Relaxed structures: I41md NbP(101) on Fm-3m Cu(111)

4 cells of NbP(101) on 14 of Cu(111), with [010] along [2-31]; the film is strained by +0.1% and −2.6% in the plane and +1.0% along its normal. The learned potential PET-MAD placed the film on the substrate, for up to three pairs of terminations. DFT then relaxed up to 6 Å on each side of the interface, with the rest of the substrate held and the rest of the film rigid, and the same atoms of each slab alone.

The interface (84 Cu, 32 Nb and 32 P atoms), relaxed in r2SCAN+rVV10:
148
Lattice="-1.262 6.5574 0 -11.3577 -2.1858 0 0 0 38.4" pbc="T T F"
Cu -10.095 -1.462 7.219
Cu -11.357 0.724 7.219
Cu -8.833 0.724 7.219
Cu -6.309 0.724 7.219
Cu -3.785 0.724 7.219
Cu -1.261 0.724 7.219
Cu -10.095 2.909 7.219
Cu -7.571 2.909 7.219
Cu -5.047 2.909 7.219
Cu -2.523 2.909 7.219
Cu -8.833 5.095 7.219
Cu -6.309 5.095 7.219
Cu -3.785 5.095 7.219
Cu -1.261 5.095 7.219
Cu -11.358 -0.734 9.246
Cu -8.834 -0.734 9.246
Cu -6.31 -0.734 9.246
Cu -10.096 1.452 9.246
Cu -7.572 1.452 9.246
Cu -5.048 1.452 9.246
Cu -2.524 1.452 9.246
Cu -11.358 3.638 9.246
Cu -8.834 3.638 9.246
Cu -6.31 3.638 9.246
Cu -3.786 3.638 9.246
Cu -1.262 3.638 9.246
Cu -5.048 5.824 9.246
Cu -2.524 5.824 9.246
Cu -11.353 -2.184 11.279
Cu -10.091 0.002 11.279
Cu -7.567 0.002 11.279
Cu -5.043 0.002 11.279
Cu -2.519 0.002 11.279
Cu -11.353 2.188 11.279
Cu -8.829 2.188 11.279
Cu -6.305 2.188 11.279
Cu -3.781 2.188 11.279
Cu -1.257 2.188 11.279
Cu -10.091 4.374 11.279
Cu -7.567 4.374 11.279
Cu -5.043 4.374 11.279
Cu -2.519 4.374 11.279
Cu -10.074 -1.443 13.281
Cu -11.35 0.75 13.299
Cu -8.81 0.734 13.331
Cu -6.319 0.735 13.34
Cu -3.79 0.72 13.325
Cu -1.269 0.703 13.304
Cu -10.068 2.926 13.292
Cu -2.511 2.896 13.349
Cu -8.822 5.094 13.339
Cu -3.792 5.075 13.314
Cu -1.258 5.081 13.331
Cu -7.558 2.908 13.38
Cu -5.052 2.92 13.35
Cu -6.314 5.1 13.355
Cu -11.36 -0.714 15.236
Cu -10.061 1.515 15.317
Cu -11.317 3.68 15.268
Cu -2.547 5.737 15.348
Cu -8.814 -0.695 15.386
Cu -6.343 -0.705 15.388
Cu -5.052 1.444 15.363
Cu -2.483 1.378 15.381
Cu -3.749 3.6 15.402
Cu -1.242 3.604 15.44
Cu -8.837 3.662 15.428
Cu -5.006 5.796 15.381
Cu -7.575 1.464 15.492
Cu -6.314 3.664 15.461
Cu -0.027 0.025 17.14
Cu -10.228 0.095 17.237
Cu -5.021 -0.071 17.334
Cu -3.696 2.069 17.342
Cu -11.335 2.319 17.32
Cu -1.282 2.106 17.524
Cu -6.295 2.199 17.525
Cu -4.928 4.307 17.477
Cu -10.158 4.536 17.488
Cu -7.662 4.493 17.49
Cu -2.369 -0.089 17.63
Cu -8.788 2.305 17.598
Cu -2.37 4.321 17.723
Cu -7.643 0.103 17.78
P -3.819 -0.663 19.266
P -9.606 -0.172 19.3
P -4.461 2.65 19.305
P -10.284 3.081 19.264
Nb -11.131 -2.143 19.657
Nb -11.747 1.121 19.714
Nb -5.836 0.646 19.789
Nb -6.493 3.911 19.778
Nb -2.701 1.25 20.432
Nb -3.341 4.528 20.45
Nb -9.289 5 20.521
Nb -8.668 1.735 20.557
P -0.478 1.605 21.508
P -1.114 4.901 21.505
P -5.848 -1.069 21.59
P -6.476 2.207 21.597
P -2.772 -0.483 22.316
P -3.4 2.793 22.32
P -8.779 0.019 22.375
P -9.416 3.305 22.381
Nb -10.23 -1.954 22.901
Nb -4.842 0.813 22.914
Nb -10.863 1.325 22.899
Nb -5.476 4.093 22.915
Nb -7.157 -1.354 23.715
Nb -1.79 1.392 23.68
Nb -7.79 1.924 23.715
Nb -2.421 4.673 23.68
P -4.936 -0.918 24.787
P -10.931 -0.372 24.787
P -5.567 2.36 24.787
P -11.562 2.907 24.787
P -1.878 -0.332 25.571
P -7.873 0.214 25.571
P -2.509 2.946 25.571
P -8.504 3.493 25.571
Nb -9.308 -1.76 26.131
Nb -3.945 0.972 26.131
Nb -9.939 1.519 26.131
Nb -4.576 4.251 26.131
Nb -6.252 -1.174 26.926
Nb -0.888 1.558 26.926
Nb -6.883 2.104 26.926
Nb -1.52 4.837 26.926
P -4.016 -0.741 27.989
P -10.01 -0.195 27.989
P -4.647 2.538 27.989
P -10.641 3.084 27.989
P -0.958 -0.157 28.836
P -6.952 0.39 28.836
P -1.589 3.122 28.836
P -7.583 3.668 28.836
Nb -8.433 -1.591 29.38
Nb -3.069 1.141 29.38
Nb -9.064 1.687 29.38
Nb -3.7 4.42 29.38
Nb -5.267 -0.988 30.033
Nb -11.261 -0.441 30.033
Nb -5.898 2.291 30.033
Nb -11.892 2.837 30.033
P -3.233 -0.591 31.248
P -9.228 -0.045 31.248
P -3.865 2.688 31.248
P -9.859 3.234 31.248

The strained slab of I41md NbP(101) alone (32 Nb and 32 P atoms), relaxed in r2SCAN+rVV10:
64
Lattice="-1.262 6.5574 0 -11.3577 -2.1858 0 0 0 25.6" pbc="T T F"
P -3.696 -0.684 6.793
P -9.69 -0.138 6.793
P -4.327 2.594 6.793
P -10.321 3.141 6.793
Nb -11.091 -2.108 7.323
Nb -5.728 0.625 7.323
Nb -11.722 1.171 7.323
Nb -6.359 3.903 7.323
Nb -8.069 -1.526 8.078
Nb -2.706 1.206 8.078
Nb -8.7 1.753 8.078
Nb -3.337 4.485 8.078
P -5.838 -1.097 9.106
P -0.474 1.636 9.105
P -6.469 2.182 9.105
P -1.105 4.914 9.105
P -2.764 -0.505 9.937
P -8.758 0.041 9.937
P -3.395 2.774 9.937
P -9.389 3.32 9.937
Nb -10.208 -1.937 10.473
Nb -4.845 0.795 10.473
Nb -10.839 1.341 10.473
Nb -5.476 4.074 10.473
Nb -7.13 -1.346 11.268
Nb -1.766 1.387 11.268
Nb -7.761 1.933 11.268
Nb -2.397 4.665 11.268
P -4.914 -0.918 12.359
P -10.908 -0.371 12.359
P -5.545 2.361 12.359
P -11.539 2.907 12.359
P -1.856 -0.332 13.143
P -7.851 0.215 13.143
P -2.487 2.947 13.143
P -8.482 3.494 13.143
Nb -9.286 -1.759 13.703
Nb -3.923 0.973 13.703
Nb -9.917 1.519 13.703
Nb -4.554 4.252 13.703
Nb -6.23 -1.174 14.499
Nb -0.866 1.559 14.499
Nb -6.861 2.105 14.499
Nb -1.497 4.837 14.499
P -3.994 -0.741 15.561
P -9.988 -0.194 15.561
P -4.625 2.538 15.561
P -10.619 3.085 15.561
P -0.936 -0.156 16.408
P -6.93 0.39 16.408
P -1.567 3.123 16.408
P -7.561 3.669 16.408
Nb -8.411 -1.591 16.953
Nb -3.047 1.141 16.953
Nb -9.042 1.688 16.953
Nb -3.678 4.42 16.953
Nb -5.245 -0.987 17.605
Nb -11.239 -0.441 17.605
Nb -5.875 2.292 17.605
Nb -11.87 2.838 17.605
P -3.211 -0.591 18.82
P -9.206 -0.044 18.82
P -3.842 2.688 18.82
P -9.837 3.234 18.82

The interface (84 Cu, 32 Nb and 32 P atoms), relaxed in r2SCAN+rVV10:
148
Lattice="-1.262 6.5574 0 -11.3577 -2.1858 0 0 0 38.4" pbc="T T F"
Cu -10.095 -1.462 7.52
Cu -11.357 0.724 7.52
Cu -8.833 0.724 7.52
Cu -6.309 0.724 7.52
Cu -3.785 0.724 7.52
Cu -1.261 0.724 7.52
Cu -10.095 2.909 7.52
Cu -7.571 2.909 7.52
Cu -5.047 2.909 7.52
Cu -2.523 2.909 7.52
Cu -8.833 5.095 7.52
Cu -6.309 5.095 7.52
Cu -3.785 5.095 7.52
Cu -1.261 5.095 7.52
Cu -11.358 -0.734 9.548
Cu -8.834 -0.734 9.548
Cu -6.31 -0.734 9.548
Cu -10.096 1.452 9.548
Cu -7.572 1.452 9.548
Cu -5.048 1.452 9.548
Cu -2.524 1.452 9.548
Cu -11.358 3.638 9.548
Cu -8.834 3.638 9.548
Cu -6.31 3.638 9.548
Cu -3.786 3.638 9.548
Cu -1.262 3.638 9.548
Cu -5.048 5.824 9.548
Cu -2.524 5.824 9.548
Cu -11.353 -2.184 11.58
Cu -10.091 0.002 11.58
Cu -7.567 0.002 11.58
Cu -5.043 0.002 11.58
Cu -2.519 0.002 11.58
Cu -11.353 2.188 11.58
Cu -8.829 2.188 11.58
Cu -6.305 2.188 11.58
Cu -3.781 2.188 11.58
Cu -1.257 2.188 11.58
Cu -10.091 4.374 11.58
Cu -7.567 4.374 11.58
Cu -5.043 4.374 11.58
Cu -2.519 4.374 11.58
Cu -10.071 -1.451 13.601
Cu -6.317 0.748 13.627
Cu -3.797 0.721 13.624
Cu -1.279 0.732 13.604
Cu -11.35 0.759 13.591
Cu -10.047 2.897 13.606
Cu -2.539 2.909 13.65
Cu -6.325 5.099 13.645
Cu -3.792 5.081 13.616
Cu -1.264 5.104 13.593
Cu -8.816 0.703 13.657
Cu -7.559 2.918 13.672
Cu -5.049 2.939 13.667
Cu -8.845 5.093 13.656
Cu -11.338 -0.676 15.533
Cu -11.293 3.611 15.546
Cu -1.26 3.651 15.64
Cu -2.544 5.799 15.614
Cu -6.345 -0.675 15.652
Cu -2.571 1.397 15.69
Cu -10.051 1.453 15.685
Cu -7.608 1.468 15.732
Cu -5.049 1.499 15.657
Cu -8.837 3.664 15.749
Cu -5.014 5.77 15.658
Cu -8.858 -0.778 15.829
Cu -3.766 3.638 15.808
Cu -6.315 3.679 15.793
Cu -11.26 -2.142 17.355
Cu -4.883 0.002 17.55
Cu -1.277 2.063 17.555
Cu -11.292 2.273 17.639
Cu -6.319 2.097 17.741
Cu -7.7 4.635 17.733
Cu -10.18 0.094 17.82
Cu -3.722 2.171 17.842
Cu -2.377 4.349 17.822
Cu -2.433 -0.11 17.887
Cu -7.797 0.103 17.915
Cu -8.851 2.37 17.89
Cu -4.969 4.319 18.034
Cu -10.243 4.467 18.308
P -6.054 0.263 19.388
P -0.751 3.084 19.393
P -6.733 3.549 19.406
P -1.488 6.215 19.411
P -9.271 -0.336 20.015
P -9.86 2.897 20.02
P -4.543 5.707 20.03
P -3.924 2.39 20.117
Nb -1.837 1.131 20.637
Nb -7.787 1.622 20.625
Nb -8.448 4.921 20.639
Nb -2.481 4.361 20.715
Nb -11.483 4.326 21.445
Nb -4.868 0.503 21.498
Nb -10.859 1.052 21.47
Nb -5.491 3.815 21.482
P -7.095 0.074 22.529
P -1.715 2.811 22.549
P -7.72 3.355 22.527
P -2.35 6.118 22.529
P -10.143 -0.513 23.332
P -10.779 2.773 23.331
P -4.782 2.232 23.35
P -5.408 5.509 23.358
Nb -2.705 0.931 23.891
Nb -8.702 1.47 23.881
Nb -3.331 4.21 23.89
Nb -9.335 4.747 23.882
Nb -5.779 0.336 24.68
Nb -11.773 0.883 24.68
Nb -6.41 3.615 24.68
Nb -12.404 4.161 24.68
P -7.997 -0.092 25.767
P -2.633 2.64 25.767
P -8.627 3.187 25.767
P -3.264 5.919 25.767
P -11.125 -0.695 26.565
P -5.761 2.037 26.565
P -11.756 2.584 26.565
P -6.392 5.316 26.565
Nb -3.667 0.741 27.07
Nb -9.661 1.288 27.07
Nb -4.298 4.02 27.07
Nb -10.292 4.567 27.07
Nb -6.714 0.153 27.959
Nb -1.35 2.886 27.959
Nb -7.345 3.432 27.959
Nb -1.981 6.164 27.959
P -8.989 -0.282 28.888
P -3.625 2.45 28.888
P -9.62 2.996 28.888
P -4.256 5.729 28.888
P -0.632 1.323 29.948
P -6.626 1.869 29.948
P -1.263 4.601 29.948
P -7.257 5.148 29.948
Nb -4.472 0.587 30.272
Nb -10.467 1.133 30.272
Nb -5.103 3.865 30.272
Nb -11.098 4.412 30.272
Nb -7.824 -0.06 30.947
Nb -2.461 2.672 30.947
Nb -8.455 3.219 30.947
Nb -3.092 5.951 30.947

The strained slab of I41md NbP(101) alone (32 Nb and 32 P atoms), relaxed in r2SCAN+rVV10:
64
Lattice="-1.262 6.5574 0 -11.3577 -2.1858 0 0 0 25.6" pbc="T T F"
P -6.06 0.278 7.01
P -0.697 3.01 7.01
P -6.691 3.557 7.01
P -1.328 6.289 7.01
P -9.246 -0.335 7.775
P -3.883 2.397 7.775
P -9.877 2.943 7.775
P -4.514 5.676 7.775
Nb -1.768 1.104 8.265
Nb -7.762 1.65 8.265
Nb -2.399 4.383 8.265
Nb -8.393 4.929 8.265
Nb -4.849 0.511 9.088
Nb -10.843 1.057 9.088
Nb -5.48 3.789 9.088
Nb -11.474 4.336 9.088
P -7.086 0.08 10.174
P -1.723 2.812 10.174
P -7.717 3.359 10.174
P -2.354 6.091 10.174
P -10.154 -0.51 11.01
P -4.791 2.222 11.01
P -10.785 2.768 11.01
P -5.422 5.501 11.01
Nb -2.713 0.922 11.55
Nb -8.708 1.468 11.55
Nb -3.344 4.2 11.55
Nb -9.339 4.747 11.55
Nb -5.784 0.331 12.343
Nb -11.778 0.878 12.343
Nb -6.415 3.61 12.343
Nb -12.409 4.156 12.343
P -8.002 -0.097 13.431
P -2.639 2.635 13.431
P -8.633 3.182 13.431
P -3.27 5.914 13.431
P -11.13 -0.7 14.228
P -5.767 2.032 14.228
P -11.761 2.579 14.228
P -6.398 5.311 14.228
Nb -3.672 0.737 14.733
Nb -9.667 1.283 14.733
Nb -4.303 4.015 14.733
Nb -10.298 4.562 14.733
Nb -6.719 0.148 15.622
Nb -1.356 2.881 15.622
Nb -7.35 3.427 15.622
Nb -1.987 6.159 15.622
P -8.994 -0.287 16.551
P -3.631 2.445 16.551
P -9.625 2.991 16.551
P -4.261 5.724 16.551
P -0.637 1.318 17.611
P -6.631 1.864 17.611
P -1.268 4.596 17.611
P -7.262 5.143 17.611
Nb -4.478 0.582 17.935
Nb -10.472 1.128 17.935
Nb -5.109 3.86 17.935
Nb -11.103 4.407 17.935
Nb -7.83 -0.065 18.61
Nb -2.466 2.667 18.61
Nb -8.46 3.214 18.61
Nb -3.097 5.946 18.61
